Relaxed structures from a DFT study of atomic O adsorbed on Si-terminated MnP-type RhSi(011) (axes b < a < c)

They can include metastable forms and reference structures, such as a clean host or a free molecule. Learned potentials proposed many of the starting structures, and made any amorphous part.

A slab (ORh48Si48), relaxed in rev-vdW-DF2 with the first 48 atoms held:
97
Lattice="13.2151 0 0 -5.5688 11.9845 0 0 0 22.5" pbc="T T F"
Si 12.645 1.027 6
Si 5.431 1.414 6
Si 7.949 4.023 6
Si 0.735 4.41 6
Si 3.253 7.019 6
Si 9.255 7.406 6
Si -1.443 10.016 6
Si 4.559 10.403 6
Rh 10.353 0.718 6.726
Rh 1.421 2.201 6.726
Rh 5.657 3.714 6.726
Rh 9.94 5.197 6.726
Rh 0.961 6.71 6.726
Rh 5.244 8.194 6.726
Rh -3.735 9.707 6.726
Rh 0.548 11.19 6.726
Rh 3.475 0.243 6.992
Rh 7.711 1.756 6.992
Rh -1.221 3.239 6.992
Rh 3.015 4.752 6.992
Rh 7.298 6.235 6.992
Rh -1.681 7.748 6.992
Rh 2.602 9.231 6.992
Rh 6.838 10.744 6.992
Si 3.701 2.543 7.718
Si 9.702 2.93 7.718
Si -0.995 5.539 7.718
Si 5.006 5.926 7.718
Si 7.524 8.535 7.718
Si 0.31 8.922 7.718
Si 2.828 11.531 7.718
Si -4.386 11.918 7.718
Si 0.161 2.173 8.795
Si 6.162 2.559 8.795
Si 8.68 5.169 8.795
Si 1.466 5.556 8.795
Si 3.984 8.165 8.795
Si -3.23 8.552 8.795
Si -0.712 11.161 8.795
Si 5.289 11.548 8.795
Rh 6.848 0.35 9.521
Rh 11.084 1.863 9.521
Rh 2.152 3.346 9.521
Rh 6.388 4.859 9.521
Rh -2.544 6.343 9.521
Rh 1.692 7.856 9.521
Rh 5.975 9.339 9.521
Rh -3.004 10.852 9.521
Rh 4.222 1.396 9.735
Rh 8.439 2.925 9.712
Rh -0.474 4.391 9.732
Rh 3.743 5.914 9.732
Rh 8.046 7.385 9.734
Rh -0.952 8.908 9.731
Rh 7.565 11.903 9.722
Rh 3.374 10.424 9.796
Si 9.134 0.74 10.489
Si 1.925 1.08 10.479
Si 4.425 3.705 10.477
Si 10.441 4.076 10.49
Si -0.274 6.698 10.486
Si 5.752 7.069 10.48
Si 8.256 9.692 10.476
Si 1.049 10.078 10.479
Si 11.686 0.798 11.638
Si 5.611 0.449 11.663
Si 0.903 3.453 11.667
Si 7.006 3.776 11.654
Si 9.439 6.442 11.673
Si 2.309 6.775 11.663
Si 4.738 9.415 11.655
Si -2.386 9.774 11.664
Rh 7.706 1.558 12.195
Rh -1.4 3.144 12.246
Rh 2.417 9.138 12.245
Rh 6.833 10.553 12.235
Rh 3.306 0.161 12.259
Rh 3.008 4.568 12.258
Rh 7.134 6.149 12.258
Rh -1.686 7.561 12.267
Rh 0.704 1.153 12.491
Rh 5.005 2.628 12.49
Rh 9.219 4.14 12.511
Rh 0.314 5.629 12.503
Rh 4.536 7.149 12.504
Rh 8.835 8.623 12.498
Rh -0.165 10.152 12.499
Rh 4.14 11.559 12.491
Si 2.699 2.337 13.041
Si 5.237 4.931 13.04
Si 6.54 8.323 13.046
Si -4.159 10.931 13.038
Si -1.992 5.315 13.052
Si 0.538 7.938 13.054
Si 1.824 11.34 13.086
Si 9.897 1.985 13.264
O 10.159 0.77 14.282

A slab (ORh48Si48), relaxed in rev-vdW-DF2 with the first 48 atoms held:
97
Lattice="13.2151 0 0 -5.5688 11.9845 0 0 0 22.5" pbc="T T F"
Si 12.645 1.027 6
Si 5.431 1.414 6
Si 7.949 4.023 6
Si 0.735 4.41 6
Si 3.253 7.019 6
Si 9.255 7.406 6
Si -1.443 10.016 6
Si 4.559 10.403 6
Rh 10.353 0.718 6.726
Rh 1.421 2.201 6.726
Rh 5.657 3.714 6.726
Rh 9.94 5.197 6.726
Rh 0.961 6.71 6.726
Rh 5.244 8.194 6.726
Rh -3.735 9.707 6.726
Rh 0.548 11.19 6.726
Rh 3.475 0.243 6.992
Rh 7.711 1.756 6.992
Rh -1.221 3.239 6.992
Rh 3.015 4.752 6.992
Rh 7.298 6.235 6.992
Rh -1.681 7.748 6.992
Rh 2.602 9.231 6.992
Rh 6.838 10.744 6.992
Si 3.701 2.543 7.718
Si 9.702 2.93 7.718
Si -0.995 5.539 7.718
Si 5.006 5.926 7.718
Si 7.524 8.535 7.718
Si 0.31 8.922 7.718
Si 2.828 11.531 7.718
Si -4.386 11.918 7.718
Si 0.161 2.173 8.795
Si 6.162 2.559 8.795
Si 8.68 5.169 8.795
Si 1.466 5.556 8.795
Si 3.984 8.165 8.795
Si -3.23 8.552 8.795
Si -0.712 11.161 8.795
Si 5.289 11.548 8.795
Rh 6.848 0.35 9.521
Rh 11.084 1.863 9.521
Rh 2.152 3.346 9.521
Rh 6.388 4.859 9.521
Rh -2.544 6.343 9.521
Rh 1.692 7.856 9.521
Rh 5.975 9.339 9.521
Rh -3.004 10.852 9.521
Rh 4.224 1.394 9.732
Rh 8.441 2.917 9.731
Rh -0.47 4.393 9.736
Rh 3.741 5.921 9.726
Rh 8.049 7.388 9.731
Rh -0.96 8.91 9.717
Rh 3.354 10.384 9.714
Rh 7.566 11.909 9.73
Si 9.122 0.702 10.493
Si 1.927 1.083 10.482
Si 4.431 3.708 10.472
Si 10.445 4.082 10.49
Si -0.261 6.713 10.496
Si 5.753 7.075 10.469
Si 8.249 9.698 10.479
Si 1.054 10.065 10.461
Si 5.622 0.458 11.673
Si 11.702 0.801 11.666
Si 0.913 3.458 11.665
Si 7.02 3.79 11.667
Si 9.453 6.462 11.67
Si 2.253 6.812 11.699
Si 4.741 9.471 11.658
Si -2.382 9.775 11.656
Rh 3.017 4.58 12.234
Rh 7.138 6.166 12.249
Rh -1.67 7.565 12.232
Rh 2.447 9.159 12.19
Rh 3.313 0.172 12.252
Rh 7.71 1.574 12.265
Rh -1.391 3.166 12.269
Rh 6.839 10.576 12.261
Rh -0.156 10.139 12.447
Rh 0.718 1.173 12.506
Rh 5.017 2.643 12.49
Rh 9.241 4.179 12.514
Rh 0.328 5.62 12.467
Rh 4.529 7.165 12.469
Rh 8.836 8.638 12.496
Rh 4.142 11.639 12.524
Si 2.717 2.354 13.041
Si 5.237 4.956 13.026
Si 6.527 8.338 13.032
Si -4.148 10.941 13.042
Si 9.931 1.96 13.055
Si -1.963 5.364 13.075
Si 1.83 11.296 13.068
Si 0.494 7.968 13.401
O 0.844 7.861 14.915

A slab (ORh48Si48), relaxed in rev-vdW-DF2 with the first 48 atoms held:
97
Lattice="13.2151 0 0 -5.5688 11.9845 0 0 0 22.5" pbc="T T F"
Si 12.645 1.027 6
Si 5.431 1.414 6
Si 7.949 4.023 6
Si 0.735 4.41 6
Si 3.253 7.019 6
Si 9.255 7.406 6
Si -1.443 10.016 6
Si 4.559 10.403 6
Rh 10.353 0.718 6.726
Rh 1.421 2.201 6.726
Rh 5.657 3.714 6.726
Rh 9.94 5.197 6.726
Rh 0.961 6.71 6.726
Rh 5.244 8.194 6.726
Rh -3.735 9.707 6.726
Rh 0.548 11.19 6.726
Rh 3.475 0.243 6.992
Rh 7.711 1.756 6.992
Rh -1.221 3.239 6.992
Rh 3.015 4.752 6.992
Rh 7.298 6.235 6.992
Rh -1.681 7.748 6.992
Rh 2.602 9.231 6.992
Rh 6.838 10.744 6.992
Si 3.701 2.543 7.718
Si 9.702 2.93 7.718
Si -0.995 5.539 7.718
Si 5.006 5.926 7.718
Si 7.524 8.535 7.718
Si 0.31 8.922 7.718
Si 2.828 11.531 7.718
Si -4.386 11.918 7.718
Si 0.161 2.173 8.795
Si 6.162 2.559 8.795
Si 8.68 5.169 8.795
Si 1.466 5.556 8.795
Si 3.984 8.165 8.795
Si -3.23 8.552 8.795
Si -0.712 11.161 8.795
Si 5.289 11.548 8.795
Rh 6.848 0.35 9.521
Rh 11.084 1.863 9.521
Rh 2.152 3.346 9.521
Rh 6.388 4.859 9.521
Rh -2.544 6.343 9.521
Rh 1.692 7.856 9.521
Rh 5.975 9.339 9.521
Rh -3.004 10.852 9.521
Rh 4.224 1.395 9.731
Rh 8.449 2.929 9.744
Rh -0.47 4.383 9.726
Rh 3.745 5.913 9.731
Rh 8.047 7.385 9.727
Rh 3.351 10.382 9.73
Rh 7.568 11.91 9.731
Rh -0.953 8.911 9.77
Si 9.13 0.708 10.487
Si 1.933 1.081 10.482
Si 4.429 3.701 10.486
Si 10.476 4.07 10.497
Si -0.278 6.702 10.461
Si 5.75 7.08 10.475
Si 8.253 9.698 10.475
Si 1.068 10.07 10.485
Si 9.453 6.42 11.628
Si 5.625 0.468 11.663
Si 11.714 0.81 11.674
Si 0.919 3.45 11.663
Si 7.01 3.787 11.665
Si 2.321 6.792 11.662
Si 4.75 9.459 11.666
Si -2.366 9.782 11.655
Rh 7.142 6.164 12.239
Rh 3.327 0.166 12.261
Rh 7.719 1.578 12.271
Rh -1.379 3.172 12.306
Rh 3.021 4.578 12.259
Rh -1.719 7.555 12.262
Rh 2.451 9.155 12.266
Rh 6.849 10.57 12.262
Rh 0.315 5.634 12.419
Rh 0.731 1.164 12.508
Rh 5.021 2.642 12.509
Rh 9.239 4.17 12.471
Rh 4.549 7.163 12.498
Rh 8.855 8.628 12.474
Rh -0.142 10.148 12.502
Rh 4.153 11.633 12.507
Si 2.721 2.344 13.044
Si 5.251 4.951 13.047
Si 6.551 8.336 13.035
Si -4.139 10.934 13.037
Si 1.85 11.331 13.045
Si 9.945 1.957 13.06
Si 0.558 7.919 13.058
Si -1.962 5.286 13.291
O -2.153 6.532 14.283

A slab (ORh48Si48), relaxed in rev-vdW-DF2 with the first 48 atoms held:
97
Lattice="13.2151 0 0 -5.5688 11.9845 0 0 0 22.5" pbc="T T F"
Si 12.645 1.027 6
Si 5.431 1.414 6
Si 7.949 4.023 6
Si 0.735 4.41 6
Si 3.253 7.019 6
Si 9.255 7.406 6
Si -1.443 10.016 6
Si 4.559 10.403 6
Rh 10.353 0.718 6.726
Rh 1.421 2.201 6.726
Rh 5.657 3.714 6.726
Rh 9.94 5.197 6.726
Rh 0.961 6.71 6.726
Rh 5.244 8.194 6.726
Rh -3.735 9.707 6.726
Rh 0.548 11.19 6.726
Rh 3.475 0.243 6.992
Rh 7.711 1.756 6.992
Rh -1.221 3.239 6.992
Rh 3.015 4.752 6.992
Rh 7.298 6.235 6.992
Rh -1.681 7.748 6.992
Rh 2.602 9.231 6.992
Rh 6.838 10.744 6.992
Si 3.701 2.543 7.718
Si 9.702 2.93 7.718
Si -0.995 5.539 7.718
Si 5.006 5.926 7.718
Si 7.524 8.535 7.718
Si 0.31 8.922 7.718
Si 2.828 11.531 7.718
Si -4.386 11.918 7.718
Si 0.161 2.173 8.795
Si 6.162 2.559 8.795
Si 8.68 5.169 8.795
Si 1.466 5.556 8.795
Si 3.984 8.165 8.795
Si -3.23 8.552 8.795
Si -0.712 11.161 8.795
Si 5.289 11.548 8.795
Rh 6.848 0.35 9.521
Rh 11.084 1.863 9.521
Rh 2.152 3.346 9.521
Rh 6.388 4.859 9.521
Rh -2.544 6.343 9.521
Rh 1.692 7.856 9.521
Rh 5.975 9.339 9.521
Rh -3.004 10.852 9.521
Rh 4.222 1.39 9.74
Rh 8.439 2.914 9.734
Rh -0.472 4.388 9.734
Rh 3.744 5.908 9.725
Rh 8.043 7.383 9.729
Rh -0.962 8.91 9.73
Rh 3.345 10.377 9.736
Rh 7.567 11.906 9.731
Si 9.121 0.698 10.475
Si 1.925 1.082 10.487
Si 4.432 3.7 10.469
Si 10.448 4.077 10.483
Si -0.259 6.707 10.49
Si 5.747 7.072 10.474
Si 8.247 9.694 10.477
Si 1.048 10.071 10.496
Si 2.3 6.764 11.631
Si -2.387 9.781 11.629
Si 5.602 0.396 11.653
Si 11.695 0.782 11.659
Si 0.911 3.447 11.66
Si 7.011 3.77 11.661
Si 9.44 6.449 11.662
Si 4.718 9.432 11.654
Rh 7.694 1.545 12.247
Rh 3.015 4.559 12.246
Rh 7.133 6.147 12.248
Rh -1.732 7.521 12.246
Rh 3.289 0.162 12.271
Rh -1.39 3.151 12.267
Rh 2.407 9.101 12.267
Rh 6.822 10.555 12.252
Rh 0.699 1.161 12.504
Rh 5.013 2.613 12.474
Rh 9.236 4.162 12.503
Rh 0.329 5.647 12.49
Rh 4.531 7.14 12.492
Rh 8.83 8.634 12.493
Rh -0.138 10.175 12.507
Rh 4.129 11.608 12.498
Si 9.92 1.934 13.037
Si 2.707 2.335 13.044
Si 5.241 4.923 13.032
Si 6.527 8.323 13.03
Si -4.162 10.928 13.041
Si -1.962 5.311 13.093
Si 1.849 11.294 13.095
Si 0.681 7.851 13.354
O -0.649 8.529 14.025
